Relaxed structures: Fddd TiSi2(111) on P-421c Pd4Se(110)

2 cells of TiSi2(111) on 1 of Pd4Se(110), with [01-1] along [001]; the film is strained by −1.6% and −4.7% in the plane and +1.8% along its normal. The learned potential PET-MAD placed the film on the substrate, for up to three pairs of terminations. DFT then relaxed up to 6 Å on each side of the interface, with the rest of the substrate held and the rest of the film rigid, and the same atoms of each slab alone.

The interface (32 Pd, 8 Se, 32 Si and 16 Ti atoms), relaxed in r2SCAN+rVV10:
88
Lattice="5.6772 0 0 0 7.4317 0 0 0 43.2" pbc="T T F"
Pd 4.843 2.279 7.25
Pd 2.008 1.435 7.25
Se 2.865 3.752 7.384
Se 0.03 7.4 7.377
Pd 4.786 5.223 8.043
Pd 1.951 5.933 8.044
Pd 3.823 0.418 9.019
Pd 0.981 3.301 9.017
Pd 0.903 0.475 9.716
Pd 3.744 3.244 9.716
Pd 1.975 5.209 10.752
Pd 4.813 5.937 10.754
Se 2.826 0.016 11.22
Se 5.668 3.7 11.22
Pd 4.795 1.47 11.729
Pd 1.958 2.245 11.732
Pd 3.719 4.236 12.696
Pd 0.88 6.912 12.696
Pd 0.88 4.236 13.465
Pd 3.719 6.912 13.465
Pd 1.958 1.474 14.418
Pd 4.797 2.242 14.418
Se 0 0 14.938
Se 2.839 3.716 14.938
Pd 4.797 5.19 15.458
Pd 1.958 5.958 15.458
Pd 3.731 0.55 16.364
Pd 0.886 3.196 16.366
Pd 0.858 0.553 17.155
Pd 3.663 3.241 17.215
Pd 4.727 6.014 18.215
Pd 1.96 5.266 18.254
Se 2.789 0.156 18.547
Se 0.015 3.832 18.506
Pd 4.845 1.524 19.093
Pd 3.569 3.853 20.221
Pd 1.728 1.72 20.328
Pd 0.738 6.648 20.447
Pd 0.62 4.086 21.04
Pd 3.722 7.299 20.959
Si 5.234 1.803 21.42
Si 2.596 5.358 21.707
Si 2.255 2.539 22.466
Si 5.149 6.082 22.456
Ti 1.514 0.108 22.86
Ti 4.359 3.75 22.979
Ti 4.183 0.909 23.678
Ti 1.347 4.596 23.811
Si 0.526 2.262 24.179
Si 3.341 6.01 24.163
Si 0.383 6.797 25.005
Si 3.232 3.063 25.081
Si 2.312 0.811 25.398
Si 5.142 4.546 25.436
Si 5.066 1.567 26.282
Si 2.216 5.297 26.279
Ti 1.337 3.001 26.682
Ti 4.188 6.723 26.688
Ti 1.247 0.042 27.571
Ti 4.086 3.758 27.571
Si 3.21 1.479 27.949
Si 0.371 5.195 27.949
Si 0.301 2.239 28.845
Si 3.14 5.955 28.845
Si 5.019 0.019 29.191
Si 2.181 3.735 29.191
Si 2.112 0.778 30.079
Si 4.951 4.494 30.079
Ti 4.071 2.217 30.461
Ti 1.232 5.933 30.461
Ti 1.137 2.972 31.323
Ti 3.976 6.688 31.323
Si 0.292 0.689 31.699
Si 3.131 4.404 31.699
Si 2.989 1.457 32.615
Si 0.15 5.173 32.615
Si 4.91 2.92 32.973
Si 2.071 6.636 32.973
Si 1.952 3.699 33.684
Si 4.79 7.415 33.684
Ti 1.095 1.395 34.307
Ti 3.933 5.111 34.307
Ti 3.828 2.104 35.063
Ti 0.989 5.82 35.063
Si 5.665 3.592 35.514
Si 2.826 7.308 35.514
Si 5.101 0.053 36.041
Si 2.262 3.769 36.041

The slab of P-421c Pd4Se(110) alone (32 Pd and 8 Se atoms), relaxed in r2SCAN+rVV10:
40
Lattice="5.6772 0 0 0 7.4317 0 0 0 26.88" pbc="T T F"
Pd 2.008 1.435 6.699
Pd 4.843 2.279 6.699
Se 2.865 3.752 6.834
Se 0.03 7.4 6.826
Pd 4.786 5.223 7.492
Pd 1.951 5.933 7.493
Pd 3.823 0.418 8.469
Pd 0.981 3.301 8.466
Pd 0.903 0.475 9.165
Pd 3.744 3.244 9.166
Pd 1.975 5.209 10.202
Pd 4.813 5.937 10.203
Se 2.826 0.016 10.669
Se 5.668 3.7 10.67
Pd 4.795 1.47 11.178
Pd 1.958 2.245 11.181
Pd 3.719 4.236 12.146
Pd 0.88 6.912 12.146
Pd 0.88 4.236 12.914
Pd 3.719 6.912 12.914
Pd 1.958 1.474 13.867
Pd 4.797 2.242 13.867
Se 0 0 14.388
Se 2.839 3.716 14.388
Pd 4.797 5.19 14.908
Pd 1.958 5.958 14.908
Pd 3.708 0.508 15.859
Pd 0.869 3.207 15.859
Pd 0.905 0.531 16.612
Pd 3.744 3.184 16.612
Pd 2.012 5.214 17.508
Pd 4.85 5.932 17.508
Se 2.911 0.002 18.166
Se 0.072 3.713 18.166
Pd 4.798 1.502 18.64
Pd 1.959 2.213 18.64
Pd 3.75 4.077 19.434
Pd 0.911 7.069 19.434
Pd 1.144 4.524 20.132
Pd 3.982 6.622 20.133

The strained slab of Fddd TiSi2(111) alone (32 Si and 16 Ti atoms), relaxed in r2SCAN+rVV10:
48
Lattice="5.6772 0 0 0 7.4317 0 0 0 28" pbc="T T F"
Si 0.209 2.279 6.893
Si 3.048 5.995 6.893
Si 2.47 2.459 7.498
Si 5.309 6.175 7.498
Ti 1.487 0.21 7.905
Ti 4.326 3.926 7.905
Ti 4.229 0.914 8.669
Ti 1.39 4.63 8.669
Si 0.501 2.364 9.265
Si 3.34 6.079 9.265
Si 3.246 3.102 10.011
Si 0.408 6.818 10.011
Si 2.329 0.876 10.383
Si 5.167 4.592 10.383
Si 5.045 1.613 11.287
Si 2.206 5.329 11.287
Ti 1.352 3.042 11.66
Ti 4.191 6.758 11.66
Ti 1.246 0.089 12.553
Ti 4.085 3.805 12.553
Si 3.208 1.527 12.931
Si 0.37 5.243 12.931
Si 0.3 2.286 13.827
Si 3.139 6.002 13.827
Si 5.018 0.066 14.173
Si 2.179 3.782 14.173
Si 2.111 0.825 15.061
Si 4.949 4.541 15.061
Ti 4.07 2.265 15.443
Ti 1.231 5.981 15.443
Ti 1.136 3.02 16.305
Ti 3.975 6.735 16.305
Si 0.291 0.736 16.681
Si 3.129 4.452 16.681
Si 2.987 1.504 17.597
Si 0.149 5.22 17.597
Si 4.909 2.967 17.955
Si 2.07 6.683 17.955
Si 4.789 0.03 18.666
Si 1.95 3.746 18.666
Ti 1.094 1.443 19.289
Ti 3.932 5.159 19.289
Ti 3.827 2.152 20.045
Ti 0.988 5.867 20.045
Si 5.664 3.639 20.496
Si 2.825 7.355 20.496
Si 5.099 0.101 21.023
Si 2.261 3.816 21.023

The interface (32 Pd, 8 Se, 32 Si and 16 Ti atoms), relaxed in r2SCAN+rVV10:
88
Lattice="5.6772 0 0 0 7.4317 0 0 0 43.2" pbc="T T F"
Pd 1.356 0.383 7.178
Pd 4.197 3.342 7.18
Se 3.842 0.204 7.682
Se 1.004 3.515 7.689
Pd 2.533 5.466 7.908
Pd 5.37 5.689 7.913
Pd 5.481 1.711 8.955
Pd 2.644 2.008 8.955
Pd 3.991 4.268 9.838
Pd 1.156 6.882 9.839
Pd 1.04 4.081 10.217
Pd 3.883 7.066 10.218
Pd 1.961 1.468 11.498
Pd 4.8 2.248 11.497
Se 0 0 11.908
Se 2.839 3.716 11.908
Pd 4.797 5.19 12.428
Pd 1.958 5.958 12.428
Pd 3.719 0.52 13.382
Pd 0.88 3.196 13.382
Pd 0.88 0.52 14.15
Pd 3.719 3.196 14.15
Pd 1.958 5.19 15.104
Pd 4.797 5.958 15.104
Se 2.864 0.009 15.587
Se 0.025 3.689 15.59
Pd 4.738 1.507 16.253
Pd 1.923 2.192 16.281
Pd 3.749 4.247 17.05
Pd 0.888 6.913 17.004
Pd 0.835 4.289 17.876
Pd 3.543 6.903 17.939
Se 5.624 0.115 19.066
Pd 4.799 2.402 19.054
Pd 2.011 1.509 19.17
Se 2.811 3.897 19.218
Pd 4.87 5.31 19.897
Pd 1.914 6.098 20.425
Pd 3.979 0.463 21.022
Pd 0.946 3.222 21.132
Si 1.742 0.856 21.549
Si 4.583 4.424 21.966
Si 5.311 1.551 22.539
Si 2.203 4.963 22.55
Ti 0.26 6.499 22.878
Ti 3.074 2.666 22.998
Ti 3.207 7.26 23.734
Ti 0.371 3.543 23.906
Si 1.242 1.218 24.272
Si 4.065 4.991 24.28
Si 4.182 1.987 25.118
Si 1.331 5.728 25.062
Si 5.094 7.186 25.44
Si 2.281 3.476 25.477
Si 2.358 0.51 26.347
Si 5.204 4.243 26.351
Ti 0.398 1.947 26.738
Ti 3.224 5.665 26.739
Ti 3.329 2.703 27.627
Ti 0.49 6.419 27.627
Si 4.205 0.425 28.005
Si 1.367 4.141 28.005
Si 1.436 1.184 28.901
Si 4.275 4.9 28.901
Si 5.234 2.68 29.247
Si 2.396 6.396 29.247
Si 2.464 3.439 30.135
Si 5.303 7.155 30.135
Ti 3.344 1.163 30.517
Ti 0.505 4.879 30.517
Ti 0.6 1.918 31.379
Ti 3.439 5.634 31.379
Si 4.284 3.35 31.755
Si 1.446 7.066 31.755
Si 4.426 0.402 32.671
Si 1.588 4.118 32.671
Si 2.505 1.865 33.029
Si 5.343 5.581 33.029
Si 5.463 2.644 33.74
Si 2.625 6.36 33.74
Ti 0.643 0.341 34.363
Ti 3.481 4.057 34.363
Ti 3.587 1.05 35.119
Ti 0.748 4.766 35.119
Si 1.75 2.537 35.57
Si 4.589 6.253 35.57
Si 5.153 2.714 36.097
Si 2.314 6.43 36.097

The slab of P-421c Pd4Se(110) alone (32 Pd and 8 Se atoms), relaxed in r2SCAN+rVV10:
40
Lattice="5.6772 0 0 0 7.4317 0 0 0 26.88" pbc="T T F"
Pd 1.356 0.383 6.853
Pd 4.197 3.342 6.854
Se 3.842 0.204 7.357
Se 1.004 3.515 7.364
Pd 2.533 5.466 7.583
Pd 5.37 5.689 7.588
Pd 5.481 1.711 8.63
Pd 2.644 2.008 8.63
Pd 3.991 4.268 9.513
Pd 1.156 6.882 9.513
Pd 1.04 4.081 9.892
Pd 3.883 7.066 9.893
Pd 1.961 1.468 11.173
Pd 4.8 2.248 11.172
Se 0 0 11.583
Se 2.839 3.716 11.583
Pd 4.797 5.19 12.103
Pd 1.958 5.958 12.103
Pd 3.719 0.52 13.056
Pd 0.88 3.196 13.056
Pd 0.88 0.52 13.825
Pd 3.719 3.196 13.825
Pd 1.958 5.19 14.778
Pd 4.797 5.958 14.778
Se 5.637 3.734 15.292
Se 2.798 7.413 15.293
Pd 4.794 1.461 15.716
Pd 1.955 2.255 15.716
Pd 3.835 4.071 17.018
Pd 0.996 7.077 17.018
Pd 1.12 4.274 17.341
Pd 3.959 6.874 17.341
Pd 2.575 1.665 18.283
Pd 5.413 2.05 18.283
Pd 5.341 5.437 19.246
Pd 2.503 5.711 19.246
Se 0.965 0.179 19.561
Se 3.803 3.537 19.56
Pd 4.193 0.353 19.978
Pd 1.354 3.364 19.977

The interface (32 Pd, 8 Se, 32 Si and 16 Ti atoms), relaxed in r2SCAN+rVV10:
88
Lattice="5.6772 0 0 0 7.4317 0 0 0 43.2" pbc="T T F"
Pd 3.977 0.846 6.992
Pd 1.161 2.871 6.994
Pd 0.905 0.323 7.641
Pd 3.757 3.401 7.636
Pd 1.933 5.196 8.51
Pd 4.769 5.951 8.511
Se 2.885 0 8.945
Se 0.054 3.716 8.945
Pd 4.878 1.501 9.582
Pd 2.044 2.22 9.585
Pd 3.761 4.25 10.523
Pd 0.921 6.901 10.522
Pd 0.891 4.204 11.242
Pd 3.732 6.946 11.241
Pd 1.958 1.474 12.213
Pd 4.797 2.242 12.213
Se 0 0 12.733
Se 2.839 3.716 12.733
Pd 4.797 5.19 13.253
Pd 1.958 5.958 13.253
Pd 3.719 0.52 14.207
Pd 0.88 3.196 14.207
Pd 0.88 0.52 14.975
Pd 3.719 3.196 14.975
Pd 4.844 5.916 15.88
Pd 1.95 5.093 15.982
Se 2.816 7.303 16.362
Se 5.585 3.693 16.499
Pd 4.692 1.374 16.853
Pd 1.944 2.201 16.912
Pd 0.923 6.965 17.947
Pd 3.552 5.875 18.388
Se 2.446 3.764 18.808
Se 5.481 1.247 19.247
Pd 0.202 4.736 19.317
Pd 3.053 1.027 19.426
Pd 3.913 3.412 20.831
Pd 1.029 7.032 20.809
Pd 1.164 2.608 21.048
Pd 3.989 6.315 21.062
Si 0.334 4.769 21.685
Si 3.166 1.004 21.799
Si 0.852 1.123 22.831
Si 3.695 4.848 22.834
Ti 4.659 2.62 23.218
Ti 1.81 6.329 23.208
Ti 1.855 3.411 23.911
Ti 4.691 7.134 23.923
Si 2.745 1.13 24.401
Si 5.59 4.846 24.387
Si 0.006 1.876 25.314
Si 2.844 5.59 25.311
Si 3.763 3.359 25.643
Si 0.923 7.071 25.646
Si 3.861 0.377 26.531
Si 1.02 4.094 26.526
Ti 1.899 1.809 26.926
Ti 4.738 5.523 26.924
Ti 4.832 2.568 27.812
Ti 1.994 6.284 27.812
Si 0.031 0.29 28.19
Si 2.87 4.006 28.19
Si 2.94 1.05 29.086
Si 0.101 4.766 29.086
Si 1.06 2.545 29.431
Si 3.899 6.261 29.431
Si 3.968 3.305 30.32
Si 1.129 7.021 30.32
Ti 4.847 1.028 30.702
Ti 2.009 4.744 30.702
Ti 2.104 1.783 31.564
Ti 4.942 5.499 31.564
Si 0.11 3.215 31.94
Si 2.949 6.931 31.94
Si 0.252 0.268 32.856
Si 3.091 3.984 32.856
Si 4.008 1.731 33.214
Si 1.17 5.447 33.214
Si 1.29 2.51 33.925
Si 4.128 6.225 33.925
Ti 2.146 0.206 34.548
Ti 4.985 3.922 34.548
Ti 5.09 0.915 35.304
Ti 2.252 4.631 35.304
Si 3.253 2.402 35.755
Si 0.415 6.118 35.755
Si 0.979 2.58 36.282
Si 3.818 6.296 36.282

The slab of P-421c Pd4Se(110) alone (32 Pd and 8 Se atoms), relaxed in r2SCAN+rVV10:
40
Lattice="5.6772 0 0 0 7.4317 0 0 0 26.88" pbc="T T F"
Pd 3.977 0.846 6.724
Pd 1.161 2.871 6.726
Pd 0.905 0.323 7.373
Pd 3.757 3.401 7.368
Pd 1.933 5.196 8.242
Pd 4.769 5.951 8.243
Se 2.885 0 8.677
Se 0.054 3.716 8.677
Pd 4.878 1.501 9.313
Pd 2.044 2.22 9.317
Pd 3.761 4.25 10.255
Pd 0.921 6.901 10.254
Pd 0.891 4.204 10.974
Pd 3.732 6.946 10.973
Pd 1.958 1.474 11.945
Pd 4.797 2.242 11.945
Se 0 0 12.465
Se 2.839 3.716 12.465
Pd 4.797 5.19 12.985
Pd 1.958 5.958 12.985
Pd 3.719 0.52 13.939
Pd 0.88 3.196 13.939
Pd 0.88 0.52 14.707
Pd 3.719 3.196 14.707
Pd 1.955 5.194 15.639
Pd 4.794 5.952 15.64
Se 5.667 3.728 16.19
Se 2.828 7.418 16.19
Pd 4.826 1.483 16.645
Pd 1.987 2.232 16.646
Pd 3.72 4.247 17.678
Pd 0.882 6.899 17.678
Pd 1.012 4.137 18.379
Pd 3.851 7.009 18.378
Pd 1.927 1.49 19.296
Pd 4.765 2.223 19.296
Se 0.02 0.045 20.047
Se 2.858 3.669 20.046
Pd 4.856 5.133 20.12
Pd 2.017 6.014 20.12
